Relaxed surfaces of AgIr3O8 (C2/m)

Miller indices refer to the conventional cell with roughly a = 9.2 Å, b = 6.4 Å, c = 4.5 Å, beta = 89.2°. A slab's termination, or an adsorbate's site, needn't be the most stable one. Unless it was free, the lattice is the bulk crystal's, which may come from another functional.

A (201) slab (4 Ag, 12 Ir and 32 O atoms), relaxed in r2SCAN:
48
Lattice="6.4898 0 0 3.2449 6.3949 0 0 0 26.3789" pbc="T T F"
O 6.49 0.157 7.158
O 6.49 6.194 7.182
Ag 6.49 3.172 8.187
O 4.691 4.462 8.308
O 8.288 4.462 8.308
Ir 4.858 6.366 8.308
Ir 8.121 6.366 8.308
O 1.815 1.876 8.357
O 4.675 1.876 8.357
Ir 3.245 3.17 8.574
O 6.49 0.063 9.475
O 6.49 6.261 9.559
O 6.49 3.047 10.514
O 3.245 3.428 10.462
O 1.821 1.292 11.519
O 4.669 1.292 11.519
Ag 3.245 6.359 11.521
Ir 6.49 6.384 11.52
Ir 4.896 3.173 11.662
Ir 8.083 3.173 11.662
O 5.086 5.067 11.651
O 7.894 5.067 11.651
O 3.245 3.293 12.801
O 6.49 2.973 12.867
O 3.245 0.162 13.512
O 3.245 6.237 13.578
O 5.086 4.463 14.728
O 7.894 4.463 14.728
Ir 4.896 6.356 14.717
Ir 8.083 6.356 14.717
O 1.424 1.842 14.86
O 5.065 1.842 14.86
Ir 6.49 3.146 14.859
Ag 3.245 3.171 14.858
O 3.245 0.088 15.865
O 3.245 6.102 15.917
O 6.49 3.269 16.82
O 3.245 3.072 16.903
Ir 3.245 6.359 17.805
O 1.43 1.259 18.022
O 5.06 1.259 18.022
Ir 1.631 3.164 18.071
Ir 4.858 3.164 18.071
O 4.691 5.068 18.07
O 8.288 5.068 18.07
Ag 6.49 6.357 18.192
O 3.245 2.978 19.221
O 6.49 3.336 19.197

A (311) slab (5 Ag, 15 Ir and 40 O atoms), relaxed in r2SCAN with the first 23 atoms held:
60
Lattice="7.1711 0 0 -0.0293 7.9318 0 0 0 26.0984" pbc="T T F"
O 0.197 0.911 10.917
O 0.909 3.577 10.982
Ag 2.907 2.633 11.418
Ir 6.493 2.633 11.418
O 4.906 1.688 11.853
O 5.617 4.354 11.919
O 1.34 6.033 12.089
O 2.566 0.586 12.295
Ir 0.761 7.915 12.581
Ir 4.346 7.915 12.581
O 6.156 7.312 12.867
O 0.21 1.865 13.073
O 3.104 3.543 13.243
O 3.816 6.209 13.309
Ir 2.229 5.265 13.744
Ag 5.815 5.265 13.744
O 0.642 4.321 14.18
O 1.354 6.987 14.245
O 4.277 0.734 14.416
O 5.474 3.219 14.622
Ir 0.112 2.616 14.908
Ir 3.697 2.616 14.908
O 1.921 2.012 15.193
O 6.072 3.047 6.289
O 2.69 0.773 7.511
O 3.793 3.26 7.786
Ir 5.562 2.657 7.864
O 0.299 1.919 8.133
Ir 2.08 2.57 8.112
O 5.202 0.875 8.548
O 1.487 4.325 8.517
O 4.408 6.196 8.578
Ag 7.114 7.828 8.896
Ir 3.547 7.892 9.062
O 1.94 6.966 9.472
O 2.743 1.655 9.648
O 5.576 3.375 9.729
O 6.785 5.89 9.855
Ir 1.428 5.244 10.198
Ir 5.003 5.314 10.23
O 3.239 4.695 10.581
O 4.431 7.141 10.755
O 3.158 4.509 15.387
O 6.729 0.914 15.629
O 5.993 6.208 15.576
Ir 5.127 7.899 16.086
Ag 1.53 0.035 16.251
O 3.528 6.979 16.456
O 4.275 1.68 16.615
O 7.09 3.43 16.713
O 1.252 5.86 17.04
Ir 3.085 5.222 17.177
Ir 6.587 5.371 17.247
O 4.856 4.694 17.611
O 5.971 7.182 17.711
O 1.244 1.148 18.101
Ir 1.016 2.899 18.21
Ag 5.182 2.554 18.434
O 2.632 3.744 18.359
O 7.063 4.324 18.907
